Relaxed crystal structures

Gd3Co3Ga (Cmcm), relaxed in r2SCAN:
{"group": "Cmcm", "cell": {"a": 4.287, "b": 10.23, "c": 12.595}, "sites": [["Gd", "4c", 0, -0.0143, 0.25], ["Gd", "8f", 0, 0.2737, 0.1058], ["Co", "4c", 0, 0.6683, 0.25], ["Co", "8f", 0, 0.434, 0.5857], ["Ga", "4a", 0, 0, 0]]}
